Relaxed structures: Ta(110) on NaTaO3(120) (orthorhombic perovskite structure)

The metal film is strained to fit the substrate, and the learned potential PET-MAD placed it. DFT then relaxed the substrate's upper half and the film's two nearest planes, with the rest of the film rigid.

The substrate's slab alone (12 Na, 36 O and 12 Ta atoms), relaxed in r2SCAN+rVV10:
60
Lattice="0 5.4348 0 -13.4578 0 0 0 0 29.5299" pbc="T T F"
O -7.505 2.394 5.5
O -0.742 2.778 5.554
Na -9.677 2.643 6.118
Na -2.933 2.764 6.199
O -9.87 4.863 6.743
O -3.122 0.544 6.775
O -5.266 4.085 6.868
Ta -13.196 2.761 7.011
Ta -6.6 2.755 6.979
O -11.685 1.618 7.057
O -12.685 4.512 7.475
O -5.806 1.216 7.7
Ta -10.954 5.404 8.044
Ta -4.253 5.406 8.034
Na -1.227 0.015 8.257
O -7.878 3.179 8.258
O -0.876 2.279 8.396
Na -7.748 0.028 8.475
O -3.192 3.898 8.657
O -9.702 1.158 8.953
O -10.445 3.878 9.247
O -3.39 1.219 9.373
O -5.603 4.974 9.793
O -12.241 0.422 9.888
Na -12.334 2.703 10.043
Ta -9.039 2.717 9.982
Ta -2.276 2.718 9.986
Na -5.39 2.648 10.107
O -1.087 4.294 10.298
O -7.465 1.577 10.545
O -8.15 4.284 10.793
O -1.114 1.547 11.013
Na -10.218 5.372 11.206
Ta -13.338 5.434 11.333
Ta -6.575 5.434 11.337
Na -3.272 5.429 11.28
O -3.374 3.148 11.429
O -10.013 2.258 11.524
O -12.207 3.953 11.953
O -5.175 1.165 12.076
O -5.907 3.882 12.372
O -12.446 1.211 12.638
Na -7.855 2.736 12.831
O -1.269 4.983 12.928
O -7.759 0.459 13.051
Na -0.929 2.724 13.051
Ta -11.357 2.687 13.288
Ta -4.656 2.688 13.277
O -9.78 3.887 13.665
O -2.924 1.786 13.834
Ta -9.018 0.027 14.345
Ta -2.406 0.04 14.309
O -3.918 4.332 14.271
O -10.385 1.321 14.437
O -5.734 2.15 14.583
O -12.483 3.263 14.551
Na -12.67 0.028 15.173
Na -5.925 5.383 15.23
O -1.41 0.064 15.772
O -8.098 5.167 15.829

The substrate's slab alone (12 Na, 36 O and 12 Ta atoms), relaxed in r2SCAN+rVV10:
60
Lattice="0 5.4348 0 -13.4578 0 0 0 0 29.5299" pbc="T T F"
O -7.505 2.394 5.5
O -0.742 2.778 5.554
Na -9.677 2.643 6.118
Na -2.933 2.764 6.199
O -9.87 4.863 6.743
O -3.122 0.544 6.775
O -5.266 4.085 6.868
Ta -13.196 2.761 7.011
Ta -6.6 2.755 6.979
O -11.685 1.618 7.057
O -12.685 4.512 7.475
O -5.806 1.216 7.7
Ta -10.954 5.404 8.044
Ta -4.253 5.406 8.034
Na -1.227 0.015 8.257
O -7.878 3.179 8.258
O -0.876 2.279 8.396
Na -7.748 0.028 8.475
O -3.192 3.898 8.657
O -9.702 1.158 8.953
O -10.445 3.878 9.247
O -3.39 1.219 9.373
O -5.603 4.974 9.793
O -12.241 0.422 9.888
Na -12.334 2.703 10.043
Ta -9.039 2.717 9.982
Ta -2.276 2.718 9.986
Na -5.39 2.648 10.107
O -1.087 4.294 10.298
O -7.465 1.577 10.545
O -8.15 4.285 10.798
O -1.111 1.549 11.015
Na -10.223 5.365 11.213
Ta -6.574 0.001 11.337
Ta -13.34 5.434 11.332
Na -3.271 5.428 11.279
O -3.373 3.147 11.429
O -10.014 2.254 11.523
O -12.225 3.939 11.944
O -5.169 1.164 12.07
O -5.91 3.881 12.373
O -12.432 1.192 12.65
Na -7.868 2.751 12.837
O -1.271 4.989 12.932
O -7.738 0.469 13.06
Na -0.934 2.726 13.052
Ta -11.362 2.692 13.284
Ta -4.658 2.686 13.275
O -9.817 3.946 13.611
O -2.927 1.787 13.837
Ta -9.017 0.043 14.335
Ta -2.413 0.041 14.311
O -3.922 4.33 14.266
O -10.349 1.376 14.446
O -12.493 3.259 14.544
O -5.737 2.145 14.578
Na -12.685 0.036 15.134
Na -5.94 5.361 15.19
O -1.414 0.065 15.772
O -8.114 5.114 15.812

The strained film alone (40 Ta atoms), relaxed in r2SCAN+rVV10:
40
Lattice="0 5.4348 0 -13.4578 0 0 0 0 29.5299" pbc="T T F"
Ta -9.642 0.496 17.793
Ta -1.567 1.04 17.793
Ta -6.951 1.583 17.793
Ta -12.334 2.127 17.793
Ta -4.259 2.67 17.793
Ta -9.642 3.214 17.793
Ta -1.567 3.757 17.793
Ta -6.951 4.301 17.793
Ta -12.334 4.844 17.793
Ta -4.259 5.388 17.793
Ta -0.222 0.224 20.119
Ta -5.605 0.767 20.119
Ta -10.989 1.311 20.119
Ta -2.914 1.854 20.119
Ta -8.297 2.398 20.119
Ta -0.222 2.941 20.119
Ta -5.605 3.485 20.119
Ta -10.989 4.028 20.119
Ta -2.914 4.572 20.119
Ta -8.297 5.115 20.119
Ta -9.643 0.494 22.498
Ta -1.568 1.038 22.498
Ta -6.951 1.581 22.498
Ta -12.334 2.125 22.498
Ta -4.26 2.668 22.498
Ta -9.643 3.212 22.498
Ta -1.568 3.755 22.498
Ta -6.951 4.299 22.498
Ta -12.334 4.842 22.498
Ta -4.26 5.386 22.498
Ta -0.222 0.223 24.828
Ta -5.606 0.766 24.828
Ta -10.989 1.31 24.828
Ta -2.914 1.853 24.828
Ta -8.297 2.397 24.828
Ta -0.222 2.94 24.828
Ta -5.606 3.484 24.828
Ta -10.989 4.027 24.828
Ta -2.914 4.571 24.828
Ta -8.297 5.114 24.828
